Relaxed structures: Sr2Fe4GeP3

In Sr2Fe4GeP3, every Fe atom was replaced by Ni or Os. Each began in the structure of Sr2Fe4GeP3, and the atoms and the lattice relaxed within its symmetry.

Sr2Fe4GeP3 (Amm2), relaxed in PBEsol (Quantum ESPRESSO):
{"group": "Amm2", "cell": {"a": 5.465, "b": 5.467, "c": 10.635}, "sites": [["Fe", "8f", 0.2542, 0.2449, 0.2571], ["Ge", "2a", 0, 0, 0.6432], ["P", "2a", 0, 0, 0.3525], ["P", "2b", 0.5, 0, 0.1588], ["P", "2b", 0.5, 0, 0.8496], ["Sr", "2a", 0, 0, 0.0004], ["Sr", "2b", 0.5, 0, 0.502]]}

Sr2Fe4GeP3 (Amm2), relaxed in vdW-DF3-opt2 (Quantum ESPRESSO):
{"group": "Amm2", "cell": {"a": 5.474, "b": 5.476, "c": 10.738}, "sites": [["Fe", "8f", 0.2542, 0.2451, 0.2568], ["Ge", "2a", 0, 0, 0.645], ["P", "2a", 0, 0, 0.3517], ["P", "2b", 0.5, 0, 0.159], ["P", "2b", 0.5, 0, 0.8494], ["Sr", "2a", 0, 0, 0.0005], ["Sr", "2b", 0.5, 0, 0.5019]]}

Sr2Ni4GeP3 (Amm2), unstable to distortion according to a learned potential, relaxed in PBEsol (Quantum ESPRESSO) (doubtful: it relaxed to a cell whose proportions differ from the given one's by over 8%):
{"group": "Amm2", "cell": {"a": 5.661, "b": 5.688, "c": 9.768}, "sites": [["Ge", "2a", 0, 0, 0.6441], ["Ni", "8f", 0.2629, 0.2342, 0.2564], ["P", "2a", 0, 0, 0.3668], ["P", "2b", 0.5, 0, 0.1347], ["P", "2b", 0.5, 0, 0.8586], ["Sr", "2a", 0, 0, 0.9988], ["Sr", "2b", 0.5, 0, 0.5063]]}

Sr2Os4GeP3 (Amm2), relaxed in PBEsol (Quantum ESPRESSO):
{"group": "Amm2", "cell": {"a": 5.821, "b": 5.821, "c": 10.459}, "sites": [["Ge", "2a", 0, 0, 0.3705], ["Os", "8f", 0.2523, 0.2476, 0.7432], ["P", "2a", 0, 0, 0.6392], ["P", "2b", 0.5, 0, 0.1403], ["P", "2b", 0.5, 0, 0.8484], ["Sr", "2a", 0, 0, 0.9972], ["Sr", "2b", 0.5, 0, 0.497]]}

Sr2Os4GeP3 (Amm2), relaxed in vdW-DF3-opt2 (Quantum ESPRESSO):
{"group": "Amm2", "cell": {"a": 5.854, "b": 5.854, "c": 10.524}, "sites": [["Ge", "2a", 0, 0, 0.3691], ["Os", "8f", 0.2521, 0.2478, 0.7434], ["P", "2a", 0, 0, 0.6392], ["P", "2b", 0.5, 0, 0.1403], ["P", "2b", 0.5, 0, 0.8487], ["Sr", "2a", 0, 0, 0.9972], ["Sr", "2b", 0.5, 0, 0.497]]}

Sr2Os4GeP3 (Amm2), held on the lattice of Sr2Fe4GeP3, relaxed in r2SCAN (VASP):
{"group": "Amm2", "cell": {"a": 5.478, "b": 5.479, "c": 11.072}, "sites": [["Ge", "2a", 0, 0, 0.6244], ["Os", "8f", 0.2497, 0.25, 0.7568], ["P", "2a", 0, 0, 0.3657], ["P", "2b", 0.5, 0, 0.1478], ["P", "2b", 0.5, 0, 0.8663], ["Sr", "2a", 0, 0, 0.0023], ["Sr", "2b", 0.5, 0, 0.501]]}

Sr2Os4GeP3 (Amm2), held on the lattice of Sr2Fe4GeP3, relaxed in PBEsol (Quantum ESPRESSO):
{"group": "Amm2", "cell": {"a": 5.465, "b": 5.467, "c": 10.633}, "sites": [["Ge", "2a", 0, 0, 0.6181], ["Os", "8f", 0.2498, 0.2497, 0.7568], ["P", "2a", 0, 0, 0.3706], ["P", "2b", 0.5, 0, 0.1432], ["P", "2b", 0.5, 0, 0.8713], ["Sr", "2a", 0, 0, 0.003], ["Sr", "2b", 0.5, 0, 0.5012]]}
